Relaxed structures from a DFT study of the reaction Ge2H6(g) → GeH3* + GeH3* (dissociative adsorption; GeH3 goes to the Si atom and GeH3 to the C atom) at the two atoms of one dimer (bare Si and bare C) on otherwise H-covered Si(001)-2×1

They can include metastable forms and reference structures, such as a clean host or a free molecule. Learned potentials proposed many of the starting structures, and made any amorphous part.

A slab (CGe2H52Si111), relaxed in r2SCAN+rVV10 with the first 64 atoms held:
166
Lattice="15.3748 0 0 0 15.3748 0 0 0 27.5" pbc="T T F"
H 1.922 0.789 6
H 5.766 0.789 6
H 9.609 0.789 6
H 13.453 0.789 6
H 1.922 3.055 6
H 5.766 3.055 6
H 9.609 3.055 6
H 13.453 3.055 6
H 1.922 4.633 6
H 5.766 4.633 6
H 9.609 4.633 6
H 13.453 4.633 6
H 1.922 6.899 6
H 5.766 6.899 6
H 9.609 6.899 6
H 13.453 6.899 6
H 1.922 8.476 6
H 5.766 8.476 6
H 9.609 8.476 6
H 13.453 8.476 6
H 1.922 10.742 6
H 5.766 10.742 6
H 9.609 10.742 6
H 13.453 10.742 6
H 1.922 12.32 6
H 5.766 12.32 6
H 9.609 12.32 6
H 13.453 12.32 6
H 1.922 14.586 6
H 5.766 14.586 6
H 9.609 14.586 6
H 13.453 14.586 6
Si 1.922 1.922 6.968
Si 5.766 1.922 6.968
Si 9.609 1.922 6.968
Si 13.453 1.922 6.968
Si 1.922 5.766 6.968
Si 5.766 5.766 6.968
Si 9.609 5.766 6.968
Si 13.453 5.766 6.968
Si 1.922 9.609 6.968
Si 5.766 9.609 6.968
Si 9.609 9.609 6.968
Si 13.453 9.609 6.968
Si 1.922 13.453 6.968
Si 5.766 13.453 6.968
Si 9.609 13.453 6.968
Si 13.453 13.453 6.968
Si 0 1.922 8.327
Si 3.844 1.922 8.327
Si 7.687 1.922 8.327
Si 11.531 1.922 8.327
Si 0 5.766 8.327
Si 3.844 5.766 8.327
Si 7.687 5.766 8.327
Si 11.531 5.766 8.327
Si 0 9.609 8.327
Si 3.844 9.609 8.327
Si 7.687 9.609 8.327
Si 11.531 9.609 8.327
Si 0 13.453 8.327
Si 3.844 13.453 8.327
Si 7.687 13.453 8.327
Si 11.531 13.453 8.327
Si 3.88 0 9.687
Si 7.661 0 9.691
Si 11.565 0 9.687
Si 15.34 0 9.687
Si 3.879 3.847 9.692
Si 7.65 3.842 9.681
Si 11.575 3.842 9.679
Si 15.332 3.851 9.697
Si 3.87 7.687 9.683
Si 7.633 7.688 9.662
Si 11.568 7.687 9.674
Si 15.35 7.688 9.675
Si 3.881 11.527 9.692
Si 7.652 11.532 9.682
Si 11.577 11.533 9.678
Si 15.332 11.524 9.697
Si 9.616 3.816 10.931
Si 9.59 7.687 10.904
Si 9.62 11.557 10.931
Si 1.923 0 10.959
Si 9.617 0 10.973
Si 1.919 3.848 10.963
Si 1.92 7.687 10.962
Si 1.921 11.527 10.962
Si 5.771 0 11.133
Si 13.45 0 11.133
Si 5.774 3.853 11.142
Si 5.76 7.687 11.119
Si 13.466 7.688 11.106
Si 5.775 11.522 11.141
Si 13.437 3.869 11.155
Si 13.438 11.505 11.157
Si 9.589 5.755 12.191
Si 9.602 9.618 12.193
Si 1.923 1.923 12.275
Si 9.618 1.926 12.285
Si 1.915 5.769 12.284
Si 1.919 9.606 12.283
Si 9.618 13.448 12.285
Si 1.924 13.452 12.275
Si 5.773 1.925 12.537
Si 13.45 1.931 12.532
Si 5.783 5.789 12.542
Si 5.786 9.586 12.54
Si 5.773 13.45 12.537
Si 13.45 13.444 12.533
Si 13.414 5.819 12.558
Si 13.415 9.555 12.561
Si 7.85 5.795 13.748
Si 11.315 6.005 13.73
Si 11.322 9.364 13.745
Si 7.856 9.581 13.738
Si 0.109 1.925 13.768
Si 3.735 1.924 13.77
Si 7.807 1.932 13.78
Si 11.427 1.98 13.782
Si 0.095 5.78 13.78
Si 3.74 5.77 13.77
Si 0.099 9.597 13.778
Si 3.743 9.605 13.771
Si 7.807 13.442 13.78
Si 11.427 13.393 13.783
Si 0.11 13.45 13.768
Si 3.736 13.452 13.77
C 10.796 7.682 14.61
Si 8.821 7.691 14.829
Si 0.716 0 14.986
Si 3.125 0 14.988
Si 8.419 0 14.989
Si 10.829 0 14.987
Si 0.712 3.849 14.987
Si 3.123 3.848 14.987
Si 8.421 3.874 14.978
Si 10.825 3.984 14.963
Si 0.738 7.689 15.004
Si 3.139 7.688 14.994
Si 10.823 11.391 14.966
Si 0.715 11.526 14.986
Si 3.125 11.527 14.987
Si 8.42 11.499 14.974
H 13.147 7.237 16.139
H 0.182 0 16.38
H 3.659 0.001 16.382
H 7.891 0 16.386
H 11.35 0.001 16.386
H 0.183 3.84 16.383
H 3.654 3.847 16.383
H 7.881 3.893 16.369
H 11.357 3.941 16.358
Ge 11.682 7.612 16.381
H 0.233 7.693 16.408
H 3.675 7.687 16.388
H 11.346 11.447 16.364
H 0.184 11.532 16.382
H 3.656 11.529 16.383
H 7.877 11.468 16.365
H 6.58 8.026 17.003
Ge 8.081 7.742 17.09
H 11.614 8.966 17.082
H 11.032 6.544 17.255
H 8.275 6.423 17.834
H 8.731 8.855 17.909
